Relaxed surfaces of CsGaS2 (C2/c)

Miller indices refer to the conventional cell with roughly a = 10.7 Å, b = 10.7 Å, c = 16.3 Å, beta = 99.5°. A slab's termination, or an adsorbate's site, needn't be the most stable one. Unless it was free, the lattice is the bulk crystal's, which may come from another functional.

A (001) slab (8 Cs, 8 Ga and 16 S atoms), relaxed in r2SCAN:
32
Lattice="7.5473 0 0 0 7.5473 0 0 0 29.6924" pbc="T T F"
S 2.831 3.775 8.248
S 6.605 3.775 8.158
Cs 6.605 7.545 8.524
Cs 2.831 7.545 8.624
Ga 0.907 3.774 9.535
Ga 4.755 3.774 9.535
S 0.95 1.88 10.826
S 4.711 1.88 10.826
S 0.95 5.665 10.831
S 4.711 5.665 10.831
Ga 6.604 1.917 12.078
Ga 6.604 5.627 12.083
Cs 2.831 0.003 13.204
Cs 2.831 3.769 13.207
S 6.604 0.001 13.404
S 6.604 3.77 13.474
S 2.83 5.664 16.219
S 2.83 1.886 16.288
Cs 6.603 1.884 16.488
Cs 6.603 5.665 16.485
Ga 2.83 3.807 17.609
Ga 2.83 7.517 17.614
S 0.936 0.007 18.866
S 4.722 0.007 18.867
S 0.936 3.769 18.862
S 4.723 3.769 18.862
Ga 0.98 5.66 20.158
Ga 4.679 5.66 20.158
Cs 6.603 1.889 21.069
Cs 2.829 1.889 21.169
S 6.603 5.659 21.445
S 2.829 5.659 21.535

A (110) slab (16 Cs, 16 Ga and 32 S atoms), relaxed in r2SCAN:
64
Lattice="7.5473 0 0 -1.8865 16.1676 0 0 0 32.5325" pbc="T T F"
S -0.021 4.686 8.337
S 3.799 4.684 8.339
Ga 1.888 3.72 8.783
Cs 5.662 1.948 9.661
S 1.887 1.815 9.941
Ga 0.009 5.687 10.395
Ga 3.769 5.684 10.398
S 5.66 6.99 10.635
S 1.891 7.034 10.654
Cs 3.776 9.93 10.967
Cs -0.003 9.815 11.114
Cs 0.001 14.791 11.211
S 3.773 14.949 11.419
Ga 1.887 2.954 11.995
S -0.031 4.165 12.095
S 3.806 4.163 12.098
S 1.894 12.129 12.878
S 5.656 12.133 12.879
Ga 3.774 13.496 13.068
Cs 5.66 1.513 13.603
S 1.887 1.375 13.653
Cs 5.662 6.201 14.295
Cs 1.884 6.251 14.307
S 3.779 9.267 14.443
S -0.001 9.331 14.51
Ga 1.923 10.668 14.625
Ga 5.629 10.673 14.626
Cs 0.002 14.261 15.078
S 3.772 14.493 15.179
Ga 1.887 2.409 15.744
S -0.014 3.653 15.859
S 3.785 3.658 15.86
S 1.876 11.629 16.673
S 5.675 11.634 16.674
Ga 3.774 12.878 16.789
S 1.889 0.794 17.354
Cs 5.659 1.026 17.455
Ga 0.032 4.614 17.906
Ga 3.738 4.619 17.908
S 5.661 5.956 18.023
S 1.882 6.02 18.09
Cs 3.776 9.036 18.226
Cs -0.001 9.086 18.237
Cs 0 13.774 18.93
S 3.773 13.911 18.879
Ga 1.887 1.791 19.465
S 0.004 3.154 19.653
S 3.767 3.158 19.655
S 1.855 11.124 20.434
S 5.692 11.122 20.437
Ga 3.774 12.333 20.538
S 1.888 0.338 21.114
Cs 5.66 0.496 21.321
Cs 5.664 5.472 21.419
Cs 1.885 5.357 21.566
S 0.001 8.297 21.898
S 3.77 8.253 21.878
Ga 1.892 9.603 22.134
Ga 5.652 9.6 22.138
S 3.774 13.472 22.592
Cs -0.001 13.339 22.871
Ga 3.773 11.567 23.75
S 1.862 10.603 24.193
S 5.682 10.601 24.196

A (11-1) slab (16 Cs, 16 Ga and 32 S atoms), relaxed in r2SCAN with the first 24 atoms held:
64
Lattice="7.5473 0 0 -1.8864 17.0258 0 0 0 30.6274" pbc="T T F"
Cs 1.881 8.869 12.841
S 1.877 14.811 12.755
S 5.674 14.817 12.753
Cs 5.663 8.834 12.853
Cs 1.888 0.635 13.743
S 5.659 0.831 13.673
Cs 5.659 4.383 14.417
S 1.888 4.187 14.488
Cs -0.002 13.21 15.308
Cs 3.78 13.175 15.32
S -0.013 7.228 15.408
S 3.784 7.233 15.405
Ga 5.66 0.22 15.919
Ga 1.887 6.069 15.862
S 5.662 10.284 16.339
S 1.882 10.355 16.314
S 1.878 16.053 16.294
S 5.673 16.059 16.293
Ga 0.03 9.037 16.78
Ga 3.74 9.042 16.779
S 5.659 2.154 17.201
Cs 1.889 1.922 17.282
Cs 5.658 5.606 17.997
S 1.889 5.374 18.078
S -0.019 4.816 8.258
S 3.79 4.845 8.253
Cs -0.023 10.59 8.252
Ga 1.891 4.168 9.08
S 1.862 13.552 9.162
S 5.681 13.559 9.16
S 5.666 7.909 9.341
S 1.869 7.964 9.336
Ga 3.77 14.597 9.386
Ga 3.755 6.677 9.647
Ga 0.006 6.643 9.661
Cs -0.002 16.451 9.896
S 3.77 16.674 10.142
Cs 5.654 3.12 10.617
S 1.897 2.926 10.961
Ga 1.91 12.975 11.409
Ga 5.638 12.981 11.408
S -0.003 11.749 11.819
S -0.035 5.978 11.871
S 3.799 6.003 11.859
S 3.777 11.715 11.897
Ga 1.889 4.88 12.296
Ga 3.774 15.986 12.385
Ga 1.895 15.568 18.527
Ga 5.654 15.57 18.526
S 0.001 14.251 18.921
S -0.002 8.528 19.002
S 3.773 8.536 19
S 3.774 14.246 19.056
Ga 5.66 1.6 19.432
Ga 1.888 7.239 19.476
Cs 5.668 11.371 19.543
Cs 1.881 11.313 19.661
S 0.036 0.356 19.867
S 3.738 0.354 19.868
S 5.66 3.299 20.838
Cs 1.887 3.371 21.022
S 1.89 6.784 21.621
Cs 5.662 6.633 21.662
Cs 3.775 16.136 22.188

A (10-1) slab (24 Cs, 24 Ga and 48 S atoms), relaxed in r2SCAN:
96
Lattice="10.6734 0 0 0 17.9422 0 0 0 30.7316" pbc="T T F"
S 8.976 4.495 8.123
S 7.034 13.466 8.123
Cs 6.551 2.34 9.101
Cs 9.46 11.311 9.101
Ga 7.987 6.073 9.234
Ga 8.023 15.044 9.234
Cs 3.034 7.992 9.417
Cs 2.303 16.963 9.417
S 8.865 8.07 9.5
S 7.145 17.041 9.5
S 0.842 2.132 9.61
S 4.495 11.103 9.61
Ga 10.215 3.835 10.024
Ga 5.795 12.806 10.024
S 6.112 5.703 10.386
S 9.898 14.674 10.386
S 0.784 5.654 10.687
S 4.553 14.625 10.687
Ga 10.133 7.364 11.322
Ga 5.877 16.335 11.322
Cs 3.399 3.531 11.562
Cs 1.938 12.502 11.562
S 8.651 3.341 11.761
S 7.359 12.312 11.761
Cs 10.017 0.058 11.858
S 4.647 0.25 11.883
Cs 5.994 9.029 11.858
S 0.69 9.221 11.883
Ga 7.374 5.146 12.314
Ga 8.637 14.117 12.314
S 3.356 6.891 12.917
S 1.98 15.863 12.917
S 8.675 6.877 13.003
S 7.335 15.848 13.003
Ga 2.071 8.614 13.655
Ga 3.266 17.585 13.655
S 5.971 4.582 14.044
S 10.039 13.553 14.044
Cs 0.697 4.701 14.062
Cs 4.639 13.672 14.062
S 1.985 1.468 14.237
S 3.351 10.439 14.237
Cs 7.349 1.208 14.315
Cs 8.661 10.179 14.315
Ga 4.649 6.38 14.711
Ga 0.688 15.351 14.711
S 0.683 8.057 15.366
S 6.031 8.057 15.366
S 4.653 17.028 15.366
S 9.979 17.028 15.366
Ga 0.688 0.763 16.021
Ga 4.649 9.734 16.021
Cs 8.661 5.936 16.417
Cs 7.349 14.907 16.417
S 3.351 5.676 16.495
S 1.985 14.647 16.495
Cs 4.639 2.442 16.669
S 10.039 2.561 16.688
Cs 0.697 11.414 16.669
S 5.971 11.532 16.688
Ga 2.071 7.501 17.077
Ga 3.266 16.472 17.077
S 7.335 0.267 17.729
S 8.675 9.238 17.729
S 1.98 0.252 17.815
S 3.356 9.223 17.815
Ga 8.637 1.997 18.418
Ga 7.374 10.968 18.418
S 0.69 6.894 18.849
S 4.647 15.865 18.849
Cs 5.994 7.086 18.873
Cs 10.017 16.057 18.873
S 7.359 3.802 18.97
S 8.651 12.773 18.97
Cs 1.938 3.613 19.169
Cs 3.399 12.584 19.169
Ga 10.133 8.751 19.409
Ga 5.877 17.722 19.409
S 4.553 1.49 20.044
S 0.784 10.461 20.044
S 9.898 1.44 20.345
S 6.112 10.411 20.345
Ga 5.795 3.309 20.708
Ga 10.215 12.28 20.708
S 4.495 5.011 21.122
S 0.842 13.983 21.122
S 8.865 8.045 21.232
S 7.145 17.016 21.232
Cs 3.034 8.123 21.315
Cs 2.303 17.094 21.315
Ga 8.023 1.07 21.498
Ga 7.987 10.041 21.498
Cs 9.46 4.803 21.631
Cs 6.551 13.774 21.631
S 7.034 2.648 22.608
S 8.976 11.619 22.608
